Relaxed structures: Pm-3m ZrIr3(111) on Fm-3m Au(111)

1 cell of ZrIr3(111) on 4 of Au(111), with [01-1] along [10-1]; the film is strained by +4.3% and +4.3% in the plane and −1.9% along its normal. The learned potential PET-MAD placed the film on the substrate, for up to three pairs of terminations. DFT then relaxed up to 6 Å on each side of the interface, with the rest of the substrate held and the rest of the film rigid, and the same atoms of each slab alone.

The interface (20 Au, 18 Ir and 6 Zr atoms), relaxed in r2SCAN+rVV10:
44
Lattice="5.8147 0 0 -2.9074 5.0357 0 0 0 36" pbc="T T F"
Au 0.001 1.676 6.542
Au 2.909 1.676 6.542
Au -1.452 4.194 6.542
Au 1.455 4.194 6.542
Au 1.454 2.514 8.97
Au 4.361 2.514 8.97
Au 0 5.032 8.97
Au 2.908 5.032 8.97
Au 1.454 0.839 11.341
Au 4.361 0.839 11.341
Au 0 3.357 11.341
Au 2.907 3.357 11.341
Au 0.012 1.681 13.708
Au 2.905 1.682 13.708
Au -1.448 4.195 13.66
Au 1.459 4.188 13.708
Au -1.441 2.512 16.043
Au -2.896 5.032 16.046
Au 0.014 5.032 16.043
Au 1.465 2.514 16.138
Ir 1.472 0.79 18.362
Zr 4.377 0.833 18.43
Ir -0.04 3.384 18.372
Ir 2.963 3.37 18.362
Zr 1.473 2.51 20.529
Ir 0.005 0 20.556
Ir 2.94 0 20.555
Ir -1.434 2.494 20.555
Ir 0.024 1.669 22.781
Ir 2.927 1.671 22.78
Zr -1.431 4.187 22.807
Ir 1.477 4.186 22.781
Ir 1.482 0.828 25.01
Zr 4.39 0.825 25.011
Ir 0.03 3.343 25.011
Ir 2.936 3.343 25.01
Ir -1.425 2.526 27.26
Zr 1.481 2.502 27.271
Ir -2.862 5.013 27.261
Ir 0.011 5.012 27.261
Ir 0.033 1.669 29.416
Ir 2.942 1.662 29.413
Zr -1.429 4.185 29.401
Ir 1.481 4.181 29.413

The strained slab of Pm-3m ZrIr3(111) alone (18 Ir and 6 Zr atoms), relaxed in r2SCAN+rVV10:
24
Lattice="5.8147 0 0 -2.9074 5.0357 0 0 0 25.6" pbc="T T F"
Zr 4.366 0.833 7.268
Ir 1.46 0.865 7.327
Ir 2.89 3.34 7.329
Ir -0.011 3.364 7.338
Ir 2.949 0.037 9.442
Ir 5.775 0.026 9.443
Ir 4.353 2.469 9.441
Zr 1.446 2.525 9.472
Ir -0.006 1.679 11.69
Ir 2.909 1.68 11.692
Zr -1.453 4.197 11.7
Ir 1.452 4.205 11.69
Ir 1.456 0.842 13.914
Zr 4.364 0.839 13.915
Ir 0.004 3.357 13.915
Ir 2.91 3.357 13.914
Ir -1.451 2.539 16.165
Zr 1.455 2.516 16.176
Ir -2.888 5.027 16.165
Ir -0.015 5.026 16.165
Ir 0.007 1.682 18.32
Ir 2.916 1.676 18.318
Zr -1.455 4.199 18.305
Ir 1.455 4.195 18.318
